Relaxed structures from a DFT study of a regular Hf-O bond near the interface of HfO2/nitrided SiO2 on Si(001)

They can include metastable forms and reference structures, such as a clean host or a free molecule. Learned potentials proposed many of the starting structures, and made any amorphous part.

A reaction's end (H6Hf33N8O122Si124), relaxed in r2SCAN:
293
Lattice="10.8885 0 0 0 10.8885 0 0.129 1.8907 38.3862" pbc="T T T"
O 2.304 8.235 0.043
Si 1.687 2.299 0.235
Si 6.538 1.314 0.273
Si 9.973 5.036 0.311
Si 7.034 7.539 0.294
Si 9.177 9.823 0.322
Si 4.733 10.619 0.378
Si 3.858 4.503 0.483
Si 1.24 7.196 0.791
Si 2.834 0.626 1.471
Si 5.557 3.211 1.463
Si 0.068 3.328 1.606
Si 8.252 6.02 1.593
Si 5.492 8.752 1.611
Si 8.137 0.477 1.749
Si 10.793 8.799 1.73
Si 2.738 5.906 1.972
Si 9.568 1.939 2.93
Si 4.134 1.953 2.941
Si 6.869 4.613 2.881
Si 1.429 10.175 2.89
Si 4.151 7.419 3.033
Si 9.481 7.393 3.078
Si 6.808 10.013 3.11
Si 1.325 4.557 3.187
Si 0.076 0.612 4.297
Si 5.436 0.569 4.346
Si 8.207 3.297 4.303
Si 5.541 6.013 4.302
Si 2.742 8.793 4.318
Si 2.789 3.24 4.41
Si 10.869 6.024 4.414
Si 8.169 8.716 4.465
Si 1.403 1.911 5.747
Si 6.831 1.94 5.661
Si 9.518 4.649 5.738
Si 4.149 4.677 5.671
Si 1.395 7.41 5.685
Si 4.086 10.12 5.726
Si 9.591 10.13 5.672
Si 6.827 7.345 5.773
Si 8.203 0.59 7.014
Si 5.488 3.311 7.031
Si 2.778 6.04 7.018
Si 0.028 8.76 7.038
Si 2.744 0.565 7.111
Si 0.034 3.305 7.07
Si 8.195 6.011 7.118
Si 5.454 8.747 7.074
Si 9.533 1.937 8.399
Si 4.119 1.975 8.411
Si 1.413 4.695 8.395
Si 6.809 4.663 8.426
Si 4.105 7.381 8.422
Si 9.585 7.399 8.43
Si 1.362 10.09 8.421
Si 6.853 10.126 8.4
Si 10.888 0.572 9.748
Si 8.195 3.327 9.742
Si 2.707 8.716 9.746
Si 5.494 0.621 9.751
Si 2.759 3.344 9.771
Si 5.464 6.025 9.787
Si 0.09 6.059 9.786
Si 8.203 8.753 9.769
Si 4.069 10.111 11.004
Si 1.347 1.967 11.062
Si 6.828 2.029 11.12
Si 9.585 4.676 11.07
Si 6.855 7.375 11.127
Si 9.579 10.087 11.14
Si 4.088 4.714 11.177
Si 1.442 7.386 11.221
Si 2.704 11.464 12.342
Si 8.229 0.657 12.383
Si 5.375 8.736 12.354
Si 10.916 3.335 12.451
Si 5.464 3.389 12.523
Si 8.279 6.015 12.472
Si 0.064 8.743 12.555
Si 2.808 6.059 12.65
Si 6.73 10.223 13.525
Si 3.998 1.966 13.688
Si 9.547 1.963 13.807
Si 1.433 10.153 13.841
Si 1.367 4.659 13.904
Si 6.845 4.768 13.892
Si 9.653 7.342 13.935
Si 4.216 7.451 14.012
Si 7.731 8.467 14.564
Si 5.179 11.296 14.899
Si 0.257 0.841 15.112
Si 2.486 3.015 15.138
Si 8.348 3.49 15.129
Si 6.268 6.748 15.088
Si 3.027 9.086 15.21
Si 10.663 5.642 15.351
O 9.482 4.56 15.546
O 4.176 10.198 15.565
O 1.352 1.931 15.662
H 7.67 8.982 15.981
O 5.828 1.228 16.116
H 3.188 3.564 16.322
O 10.444 11.034 16.394
O 7.778 2.902 16.54
O 6.835 6.87 16.643
O 2.414 8.602 16.642
O 0.287 5.812 16.879
Si 6.971 1.644 17.148
O 7.963 11.284 17.337
O 9.251 8.964 17.43
Si 7.975 7.855 17.454
Si 9.399 10.565 17.519
O 2.588 6.255 17.772
Si 3.01 7.801 17.939
O 4.632 7.9 17.89
O 8.812 6.566 17.969
Si 1.145 5.648 18.238
H 9.655 6.765 18.4
O 6.176 2.05 18.485
O 7.042 8.667 18.525
O 1.615 4.114 18.654
O 4.364 3.963 18.924
O 9.986 11.089 18.94
Si 5.628 8.202 19.132
Si 5.766 3.303 19.391
O 0.457 6.371 19.519
N 2.513 8.297 19.462
Si 2.908 4.173 19.641
N 7.036 4.295 19.759
O 2.864 11.02 19.917
O 5.94 6.867 20.016
H 8.488 6.479 20.112
O 4.965 9.336 20.08
Si 3.343 9.505 20.288
Si 7.119 5.836 20.385
Si 9.535 11.659 20.365
O 8.315 1.77 20.477
O 2.843 5.473 20.568
O 2.892 2.856 20.666
O 10.921 1.58 20.969
O 5.517 2.642 20.994
Hf 1.764 7.154 21.093
O 9.718 4.128 21.278
O 9.41 10.396 21.351
Hf 7.701 3.371 21.63
Hf 1.934 11.409 21.606
O 10.694 8.065 21.65
Si 4.077 2.699 21.771
Hf 9.64 6.185 21.877
N 2.676 9.37 21.885
Si 10.582 2.906 21.979
N 7.401 5.516 22.045
O 8.274 8.079 22.146
Si 9.545 9.071 22.222
O 0.639 5.741 22.31
O 3.57 1.342 22.524
O 1.084 3.207 22.676
O 9.335 2.359 22.875
O 4.063 3.903 22.859
O 2.921 6.662 22.871
O 5.398 8.099 23.107
Hf 6.992 7.083 23.432
Hf 2.127 4.868 23.464
O 1.342 11.208 23.538
O 6.993 3.236 23.573
Hf 3.548 8.441 23.691
O 9.672 9.539 23.777
O 9.22 6.251 23.874
O 1.398 8.277 24.356
Hf 5.32 4.039 24.612
Hf 3.03 12.076 24.623
O 4.894 2.026 24.69
Hf 8.363 2.191 24.698
O 6.335 5.79 24.932
O 7.074 11.468 24.858
O 1.054 5.563 25.039
Hf 0.534 9.911 24.997
O 2.005 2.915 25.138
O 3.539 10.19 25.077
O 3.574 4.819 25.214
O 7.463 8.193 25.194
O 9.809 11.703 25.203
O 9.904 3.542 25.315
Hf 8.296 9.988 25.411
Hf 9.935 5.519 25.547
O 3.699 7.559 25.535
Hf 0.316 2.176 26.097
Hf 1.918 7.151 26.059
O 1.475 11.401 26.066
O 9.925 9.313 26.332
Hf 5.758 1.321 26.528
O 7.714 2.424 26.59
O 5.324 3.496 26.68
Hf 6.915 6.74 26.694
O 3.63 1.529 26.766
O 8.466 5.579 26.81
O 1.416 8.991 26.808
Hf 3.198 3.668 26.902
O 10.852 6.62 27.148
Hf 3.037 10.314 27.235
O 7.724 10.738 27.348
O 5.547 8.077 27.398
O 5.082 10.527 27.557
O 1.388 3.132 27.679
O 2.608 5.879 27.71
O 10.192 1.7 27.76
O 5.813 5.665 28.035
O 8.076 8.096 28.124
Hf 10.055 8.437 28.095
Hf 8.263 1.61 28.425
O 6.176 1.813 28.503
Hf 6.528 9.461 28.581
Hf 4.348 7.086 28.692
O 3.065 8.723 28.689
O 1.897 11.17 28.718
Hf 5.909 3.785 28.837
O 3.86 3.727 28.908
Hf 0.904 5.713 28.95
Hf 0.719 1.907 29.299
O 7.901 3.497 29.341
O 10.282 9.985 29.348
O 0.546 7.64 29.438
O 10.668 4.094 29.535
O 5.575 8.26 29.896
Hf 1.541 9.548 29.994
O 9.554 1.681 30.15
O 7.3 10.519 30.253
O 4.586 6.019 30.423
O 2.052 5.617 30.455
O 1.938 2.854 30.692
Hf 9.222 3.749 30.847
O 5.565 3.56 30.935
Hf 3.419 4.316 30.865
O 0.881 11.543 31.02
O 8.732 5.629 31.122
O 3.06 9.79 31.169
Hf 9.771 10.846 31.341
O 0.236 9.213 31.721
Hf 5.416 7.452 31.788
Si 6.669 10.661 31.853
N 5.548 11.961 32.115
Si 6.096 2.654 32.207
O 7.801 2.718 32.347
O 10.896 3.988 32.39
N 5.696 9.376 32.398
Hf 1.147 2.182 32.495
Si 8.419 6.406 32.517
O 0.49 6.58 32.548
O 9.104 7.895 32.534
O 6.85 6.497 32.696
Si 10.712 8.051 32.749
Hf 3.99 10.463 32.684
N 8.131 10.923 32.672
O 3.143 3.864 32.878
N 10.201 12.342 32.858
O 3.936 6.947 32.958
Si 10.811 5.291 33.36
Si 8.603 12.384 33.366
O 5.65 3.463 33.545
O 2.651 12.043 33.55
O 9.228 5.567 33.665
O 2.862 9.438 33.965
Si 4.211 3.889 34.124
O 0.296 8.492 34.223
Si 3.975 6.8 34.556
O 0.694 5.067 34.765
Si 1.8 8.595 34.818
O 8.216 1.835 34.92
O 1.107 2.563 34.859
O 4.3 5.267 34.929
Si 2.552 1.787 35.056
O 2.511 7.173 35.146
O 5.164 7.714 35.214
O 3.754 2.817 35.259
Si 0.44 3.808 35.748
O 9.737 3.696 35.898
O 1.572 9.342 36.22
Si 8.675 2.54 36.317
O 2.51 11.731 36.322
O 4.244 9.76 36.555
Si 5.148 8.412 36.666
Si 2.734 10.234 36.867
O 7.407 3.156 37.14
O 1.192 3.78 37.154
O 6.592 8.819 37.26
H 4.658 12.149 37.347
O 9.588 12.458 37.267
H 9.601 6.409 37.397
O 4.465 7.357 37.663
O 2.918 5.332 38.234
O 8.258 10.553 38.238
O 0.386 8.046 38.354

A reaction's end (H6Hf33N8O122Si124), relaxed in r2SCAN:
293
Lattice="10.8885 0 0 0 10.8885 0 0.129 1.8907 38.3862" pbc="T T T"
O 0.215 6.088 0.017
O 2.226 8.21 0.062
Si 6.497 1.234 0.303
Si 1.649 2.208 0.267
Si 6.995 7.448 0.334
Si 9.13 9.747 0.339
Si 9.937 4.962 0.364
Si 4.689 10.537 0.427
Si 3.824 4.422 0.519
Si 1.199 7.141 0.825
Si 2.793 0.543 1.528
Si 5.519 3.129 1.515
Si 0.034 3.243 1.649
Si 8.213 5.938 1.651
Si 5.457 8.666 1.656
Si 8.098 0.395 1.782
Si 10.744 8.727 1.777
Si 2.704 5.84 1.998
Si 6.834 4.524 2.941
Si 1.389 10.088 2.95
Si 9.534 1.849 2.98
Si 4.098 1.868 2.999
Si 4.119 7.332 3.09
Si 9.445 7.312 3.135
Si 1.299 4.479 3.225
Si 6.777 9.927 3.156
Si 0.036 0.521 4.362
Si 5.402 0.475 4.403
Si 8.172 3.201 4.364
Si 5.503 5.92 4.371
Si 2.705 8.7 4.378
Si 2.751 3.156 4.469
Si 10.835 5.934 4.468
Si 8.131 8.629 4.526
Si 6.798 1.84 5.728
Si 4.113 4.579 5.747
Si 9.555 10.034 5.746
Si 1.366 1.82 5.814
Si 9.487 4.553 5.8
Si 1.361 7.314 5.752
Si 6.794 7.253 5.843
Si 4.053 10.025 5.791
Si 8.168 0.492 7.094
Si 5.452 3.2 7.107
Si 10.885 3.208 7.147
Si 2.739 5.942 7.095
Si 5.417 8.651 7.15
Si 10.881 8.658 7.116
Si 2.709 0.467 7.182
Si 8.162 5.908 7.19
Si 9.497 1.839 8.487
Si 4.084 1.864 8.502
Si 1.381 4.591 8.48
Si 6.775 4.552 8.501
Si 4.071 7.278 8.502
Si 9.56 7.284 8.514
Si 1.33 9.989 8.502
Si 6.817 10.027 8.484
Si 8.152 3.223 9.84
Si 2.671 8.605 9.834
Si 8.166 8.637 9.842
Si 10.86 11.364 9.836
Si 5.456 0.511 9.858
Si 2.729 3.243 9.864
Si 0.061 5.94 9.891
Si 5.421 5.902 9.866
Si 4.034 9.983 11.111
Si 1.317 1.878 11.164
Si 6.779 1.938 11.235
Si 9.549 4.555 11.187
Si 6.821 7.241 11.194
Si 9.547 9.97 11.205
Si 4.052 4.605 11.293
Si 1.435 7.256 11.327
Si 5.33 8.553 12.439
Si 2.684 11.376 12.432
Si 8.179 11.411 12.446
Si 10.879 3.222 12.591
Si 8.239 5.911 12.571
Si 10.924 8.62 12.615
Si 5.42 3.306 12.678
Si 2.796 5.933 12.811
Si 6.677 10.056 13.543
Si 3.946 1.863 13.838
Si 9.505 1.784 13.895
Si 1.41 10.031 13.881
Si 9.601 7.257 14.008
Si 1.313 4.559 14.086
Si 6.846 4.687 14.058
Si 4.268 7.293 14.198
Si 7.788 8.486 14.746
Si 5.172 11.142 14.945
Si 8.337 3.318 15.218
Si 2.997 8.971 15.246
Si 0.179 11.507 15.216
Si 2.37 2.847 15.293
Si 6.456 6.691 15.368
Si 10.56 5.585 15.501
O 9.475 4.394 15.61
O 4.149 10.07 15.629
O 1.228 1.748 15.791
O 5.965 0.974 16.137
H 7.942 9.141 16.052
O 10.346 10.687 16.436
H 3.045 3.4 16.486
O 7.825 2.714 16.647
O 2.253 8.563 16.645
O 7.235 6.701 16.91
O 10.769 5.847 17.115
Si 6.986 1.472 17.25
H 3.676 1.292 17.42
O 7.973 11.134 17.596
Si 9.386 10.349 17.684
H 3.11 1.024 17.818
O 2.264 6.246 17.835
O 4.438 7.787 17.846
O 9.219 8.713 17.821
Si 7.947 7.699 18.034
Si 2.806 7.758 17.952
Si 0.85 5.661 18.408
O 6.045 1.979 18.459
O 6.792 8.729 18.499
O 1.385 4.133 18.794
O 4.189 3.92 18.878
O 10.078 10.977 19.014
Si 5.395 8.203 19.091
Si 5.617 3.267 19.314
O 8.265 6.7 19.322
N 2.375 8.295 19.476
N 6.867 4.308 19.601
Si 2.768 4.183 19.667
O 0.24 6.365 19.749
O 2.665 11.028 19.875
O 5.697 6.861 19.966
O 4.792 9.398 19.982
Si 6.997 5.897 20.089
O 8.365 1.874 20.317
Si 3.189 9.539 20.261
Si 9.557 11.72 20.341
O 2.763 5.486 20.594
O 2.818 2.853 20.689
O 10.941 1.658 20.916
O 5.455 2.655 20.93
O 9.76 4.196 21.11
Hf 1.781 7.242 21.222
O 9.371 10.564 21.444
Hf 7.712 3.501 21.458
Hf 9.723 6.302 21.512
O 10.75 8.228 21.612
Hf 1.896 11.506 21.61
N 7.559 5.667 21.692
Si 4.054 2.73 21.753
Si 10.577 3.001 21.886
N 2.663 9.399 21.895
O 8.308 8.183 21.982
Si 9.561 9.169 22.197
O 0.617 5.85 22.332
O 3.574 1.365 22.509
O 1.051 3.285 22.639
O 9.304 2.472 22.748
O 4.053 3.943 22.823
O 2.963 6.709 22.889
O 5.455 8.13 23.059
Hf 7.095 7.11 23.268
O 6.978 3.371 23.404
Hf 2.125 4.907 23.438
O 1.328 11.274 23.526
O 9.198 6.311 23.676
Hf 3.624 8.496 23.691
O 9.676 9.553 23.773
O 1.422 8.33 24.329
Hf 3.047 1.237 24.607
O 4.915 2.079 24.643
Hf 8.336 2.271 24.559
Hf 5.325 4.094 24.569
O 6.358 5.848 24.779
O 7.076 11.539 24.772
O 1.059 5.608 25.006
Hf 0.538 9.957 24.968
O 2.023 2.983 25.062
O 7.479 8.261 25.075
O 3.566 10.239 25.051
O 9.79 11.801 25.091
O 9.885 3.625 25.193
O 3.584 4.889 25.16
Hf 9.914 5.613 25.361
Hf 8.285 10.064 25.36
O 3.72 7.613 25.534
Hf 0.304 2.256 25.979
Hf 1.918 7.198 26.024
O 1.471 11.466 26.028
O 9.919 9.453 26.313
Hf 5.753 1.382 26.491
O 7.69 2.552 26.454
O 5.308 3.562 26.633
Hf 6.893 6.825 26.558
O 3.631 1.583 26.717
O 8.463 5.697 26.653
O 1.403 9.035 26.777
Hf 3.193 3.753 26.862
O 10.842 6.665 27.065
Hf 3.039 10.362 27.213
O 5.561 8.161 27.347
O 7.673 10.86 27.288
O 10.201 1.77 27.642
O 1.373 3.202 27.605
O 5.07 10.603 27.574
O 2.593 5.902 27.658
O 5.82 5.734 27.937
O 8.073 8.178 28.02
Hf 10.061 8.458 28.012
Hf 8.264 1.783 28.283
O 6.186 1.921 28.442
Hf 4.365 7.144 28.63
O 3.06 8.759 28.65
Hf 6.546 9.521 28.551
O 1.897 11.198 28.682
Hf 5.906 3.884 28.821
O 3.853 3.782 28.857
Hf 0.87 5.705 28.882
Hf 0.698 1.939 29.211
O 7.896 3.573 29.343
O 10.285 9.995 29.28
O 0.533 7.643 29.377
O 10.675 4.052 29.532
O 5.584 8.285 29.852
Hf 1.501 9.564 29.948
O 9.5 1.673 29.996
O 4.604 6.023 30.341
O 7.343 10.456 30.287
O 2.025 5.638 30.386
O 1.961 2.845 30.615
Hf 3.392 4.344 30.814
O 5.494 3.554 30.904
Hf 9.271 3.665 30.91
O 0.819 11.576 30.952
O 8.784 5.565 31.134
O 2.992 9.765 31.176
Hf 9.697 10.886 31.226
Hf 5.442 7.435 31.74
O 0.152 9.249 31.663
Si 6.671 10.633 31.863
N 5.52 11.924 32.072
Si 6.012 2.635 32.166
O 7.696 2.74 32.318
Hf 1.154 2.234 32.409
O 0.117 4.084 32.351
N 5.687 9.35 32.395
Si 8.439 6.362 32.504
O 9.082 7.87 32.534
N 10.088 1.692 32.615
O 6.862 6.453 32.644
O 0.517 6.65 32.614
Si 10.68 8.105 32.736
Hf 3.97 10.437 32.66
N 8.137 10.947 32.673
O 3.051 3.832 32.83
O 3.962 6.921 32.907
Si 8.557 12.452 33.303
Si 10.853 5.326 33.379
O 5.542 3.409 33.515
O 2.571 12.017 33.501
O 9.255 5.548 33.67
O 2.89 9.455 34.011
Si 4.109 3.849 34.091
O 0.28 8.622 34.183
Si 3.936 6.772 34.508
O 0.685 5.024 34.801
Si 1.782 8.599 34.794
O 8.246 1.861 34.885
O 1.01 2.493 34.861
O 4.219 5.231 34.884
O 2.446 7.139 35.031
Si 2.464 12.611 35.026
O 3.642 2.784 35.227
O 5.105 7.666 35.226
Si 0.409 3.76 35.773
O 9.709 3.682 35.985
O 1.567 9.239 36.25
Si 8.648 2.502 36.335
O 2.478 11.643 36.276
O 4.218 9.685 36.636
Si 5.106 8.325 36.7
Si 2.702 10.169 36.89
O 7.36 3.079 37.162
O 1.185 3.696 37.17
O 6.553 8.712 37.306
O 9.526 12.376 37.273
H 4.586 12.077 37.397
H 9.561 6.34 37.451
O 4.424 7.243 37.669
O 2.883 5.244 38.287
O 8.219 10.462 38.272

A reaction's end (H6Hf33N8O122Si124), relaxed in r2SCAN:
293
Lattice="10.8885 0 0 0 10.8885 0 0.129 1.8907 38.3862" pbc="T T T"
O 0.226 6.133 0.01
O 2.236 8.258 0.056
Si 6.509 1.28 0.295
Si 1.66 2.254 0.261
Si 7.007 7.494 0.328
Si 9.141 9.793 0.332
Si 9.948 5.008 0.357
Si 4.701 10.582 0.421
Si 3.835 4.468 0.512
Si 1.209 7.188 0.817
Si 2.804 0.589 1.521
Si 5.529 3.174 1.508
Si 0.044 3.288 1.643
Si 8.225 5.984 1.645
Si 5.468 8.711 1.65
Si 8.108 0.441 1.776
Si 10.754 8.772 1.77
Si 2.714 5.886 1.991
Si 6.844 4.57 2.934
Si 1.398 10.133 2.942
Si 4.109 1.913 2.992
Si 9.544 1.894 2.974
Si 4.129 7.377 3.083
Si 9.455 7.357 3.128
Si 6.787 9.972 3.149
Si 1.31 4.524 3.218
Si 5.412 0.52 4.397
Si 0.046 0.565 4.355
Si 8.181 3.246 4.356
Si 5.513 5.964 4.364
Si 2.714 8.745 4.371
Si 2.761 3.201 4.462
Si 10.845 5.978 4.461
Si 8.141 8.673 4.52
Si 6.807 1.885 5.721
Si 4.124 4.623 5.74
Si 1.371 7.358 5.745
Si 9.564 10.078 5.74
Si 1.376 1.864 5.807
Si 9.496 4.597 5.794
Si 6.803 7.297 5.836
Si 4.061 10.069 5.784
Si 8.177 0.536 7.086
Si 5.462 3.244 7.102
Si 10.893 3.251 7.139
Si 2.748 5.985 7.087
Si 5.424 8.695 7.141
Si 10.89 8.701 7.11
Si 2.717 0.51 7.177
Si 8.169 5.952 7.184
Si 4.092 1.908 8.496
Si 9.506 1.881 8.479
Si 1.388 4.634 8.47
Si 6.785 4.595 8.498
Si 4.079 7.321 8.494
Si 9.568 7.327 8.508
Si 1.337 10.031 8.498
Si 6.823 10.072 8.474
Si 10.866 0.518 9.832
Si 8.165 3.265 9.836
Si 2.678 8.645 9.829
Si 8.171 8.682 9.83
Si 5.465 0.554 9.851
Si 2.733 3.286 9.856
Si 5.427 5.946 9.859
Si 0.07 5.98 9.884
Si 4.042 10.024 11.103
Si 1.325 1.92 11.159
Si 6.79 1.98 11.228
Si 9.564 4.595 11.185
Si 6.829 7.287 11.183
Si 9.546 10.014 11.198
Si 4.054 4.65 11.284
Si 1.442 7.294 11.321
Si 5.338 8.596 12.432
Si 2.692 11.415 12.424
Si 8.185 11.454 12.45
Si 10.893 3.261 12.596
Si 8.249 5.958 12.556
Si 10.922 8.658 12.598
Si 5.427 3.351 12.66
Si 2.8 5.971 12.813
Si 6.679 10.096 13.544
Si 3.963 1.904 13.823
Si 9.514 1.828 13.901
Si 1.402 10.069 13.859
Si 6.847 4.739 14.031
Si 9.61 7.293 14.001
Si 1.329 4.588 14.104
Si 4.272 7.338 14.191
Si 7.798 8.525 14.736
Si 5.165 11.177 14.945
Si 8.324 3.368 15.196
Si 2.981 9.011 15.226
Si 0.19 11.54 15.216
Si 2.397 2.866 15.3
Si 6.461 6.734 15.357
Si 10.561 5.616 15.5
O 9.454 4.444 15.611
O 4.108 10.132 15.616
O 1.263 1.758 15.794
H 7.952 9.183 16.041
O 5.932 0.965 16.174
O 10.369 10.726 16.445
H 3.085 3.363 16.512
O 7.752 2.768 16.603
O 2.241 8.604 16.626
O 7.243 6.738 16.897
O 10.781 5.879 17.112
Si 6.971 1.507 17.244
O 8.001 11.201 17.581
Si 9.398 10.391 17.684
O 2.277 6.303 17.823
O 4.443 7.849 17.824
O 9.228 8.754 17.801
Si 2.81 7.818 17.936
Si 7.959 7.741 18.016
H 10.48 2.758 18.079
H 9.756 2.924 18.061
Si 0.87 5.711 18.401
O 6.049 2.013 18.469
O 6.803 8.774 18.476
O 1.424 4.192 18.791
O 4.221 3.977 18.872
O 10.077 10.983 19.036
Si 5.408 8.245 19.069
Si 5.643 3.315 19.311
O 8.283 6.748 19.307
N 2.385 8.364 19.457
N 6.902 4.35 19.584
Si 2.804 4.25 19.663
O 0.26 6.42 19.739
O 5.711 6.895 19.931
O 2.719 11.103 19.855
O 4.816 9.436 19.973
Si 7.016 5.941 20.072
Si 3.214 9.602 20.238
O 8.372 1.912 20.325
Si 9.571 11.764 20.347
O 2.795 5.558 20.582
O 2.846 2.922 20.686
O 0.072 1.711 20.903
O 5.481 2.718 20.932
O 9.78 4.25 21.097
Hf 1.801 7.306 21.208
Hf 7.733 3.552 21.454
Hf 9.742 6.356 21.5
O 9.398 10.631 21.475
O 10.769 8.283 21.603
Hf 1.923 11.556 21.592
N 7.572 5.72 21.678
Si 4.077 2.788 21.751
Si 10.599 3.056 21.873
N 2.681 9.461 21.873
O 8.328 8.237 21.973
Si 9.582 9.22 22.198
O 0.64 5.907 22.316
O 3.594 1.423 22.5
O 1.072 3.344 22.627
O 9.327 2.533 22.741
O 4.074 4.003 22.82
O 2.981 6.77 22.877
O 5.474 8.184 23.045
Hf 7.113 7.163 23.256
O 6.999 3.426 23.4
Hf 2.144 4.967 23.425
O 1.352 11.327 23.512
O 9.217 6.361 23.662
Hf 3.643 8.555 23.678
O 9.697 9.589 23.779
O 1.446 8.388 24.316
Hf 8.356 2.323 24.55
Hf 3.065 1.292 24.596
O 4.934 2.133 24.635
Hf 5.344 4.149 24.563
O 6.377 5.904 24.769
O 7.098 11.589 24.765
O 1.077 5.666 24.991
Hf 0.559 10.012 24.959
O 3.588 10.295 25.042
O 2.042 3.038 25.055
O 7.496 8.315 25.067
O 9.812 11.853 25.078
O 9.903 3.679 25.187
O 3.602 4.945 25.154
Hf 9.932 5.667 25.35
Hf 8.306 10.116 25.357
O 3.742 7.668 25.516
Hf 0.323 2.311 25.97
Hf 1.941 7.251 26.011
O 1.491 11.522 26.019
O 9.943 9.516 26.314
O 7.709 2.605 26.444
Hf 5.771 1.436 26.482
Hf 6.908 6.88 26.548
O 5.327 3.617 26.627
O 8.481 5.755 26.642
O 3.65 1.638 26.709
O 1.429 9.088 26.763
Hf 3.212 3.806 26.853
O 10.862 6.72 27.053
Hf 3.058 10.417 27.205
O 5.576 8.215 27.341
O 7.69 10.915 27.283
O 10.219 1.824 27.633
O 1.39 3.26 27.597
O 2.613 5.958 27.648
O 5.088 10.658 27.567
O 5.838 5.788 27.93
O 8.088 8.232 28.01
Hf 10.077 8.509 28.005
Hf 8.282 1.838 28.273
O 6.205 1.976 28.433
Hf 6.561 9.574 28.544
Hf 4.382 7.196 28.625
O 3.078 8.813 28.643
O 1.913 11.251 28.673
O 3.869 3.836 28.849
Hf 5.923 3.939 28.815
Hf 0.888 5.757 28.87
Hf 0.715 1.992 29.202
O 7.913 3.626 29.337
O 10.302 10.045 29.274
O 0.55 7.694 29.368
O 10.693 4.104 29.525
O 5.602 8.337 29.846
Hf 1.518 9.616 29.94
O 9.517 1.724 29.986
O 4.624 6.073 30.334
O 7.36 10.505 30.282
O 2.044 5.691 30.374
O 1.978 2.896 30.606
Hf 3.409 4.396 30.807
O 5.508 3.604 30.898
Hf 9.289 3.715 30.905
O 0.835 11.628 30.944
O 8.8 5.614 31.13
O 3.007 9.816 31.17
Hf 9.713 10.938 31.216
Hf 5.46 7.485 31.734
O 0.168 9.3 31.655
Si 6.688 10.683 31.858
N 5.536 11.973 32.066
Si 6.026 2.685 32.159
O 7.71 2.791 32.31
O 0.137 4.138 32.344
Hf 1.171 2.285 32.4
N 5.704 9.4 32.39
Si 8.456 6.411 32.499
O 9.099 7.92 32.528
N 10.102 1.75 32.602
O 6.879 6.503 32.64
O 0.535 6.702 32.609
Si 10.697 8.157 32.729
Hf 3.986 10.487 32.654
N 8.154 10.998 32.666
O 3.065 3.881 32.822
O 3.979 6.969 32.899
Si 8.573 12.504 33.294
Si 10.872 5.377 33.373
O 5.556 3.457 33.509
O 2.585 12.066 33.493
O 9.273 5.599 33.665
O 2.907 9.505 34.007
Si 4.122 3.897 34.085
O 0.296 8.675 34.176
Si 3.95 6.82 34.5
O 0.701 5.072 34.796
Si 1.798 8.648 34.787
O 8.262 1.911 34.877
O 1.023 2.54 34.854
O 4.232 5.279 34.877
Si 2.477 1.77 35.019
O 2.459 7.187 35.02
O 3.654 2.833 35.22
O 5.117 7.714 35.22
Si 0.422 3.807 35.766
O 9.723 3.73 35.98
O 1.583 9.283 36.245
Si 8.661 2.551 36.328
O 2.49 11.689 36.268
O 4.232 9.733 36.634
Si 5.118 8.372 36.694
Si 2.715 10.217 36.884
O 7.373 3.126 37.155
O 1.198 3.741 37.164
O 6.565 8.757 37.3
O 9.538 12.423 37.267
H 9.572 6.385 37.444
H 4.597 12.123 37.39
O 4.436 7.289 37.663
O 2.893 5.29 38.281
O 8.23 10.508 38.266
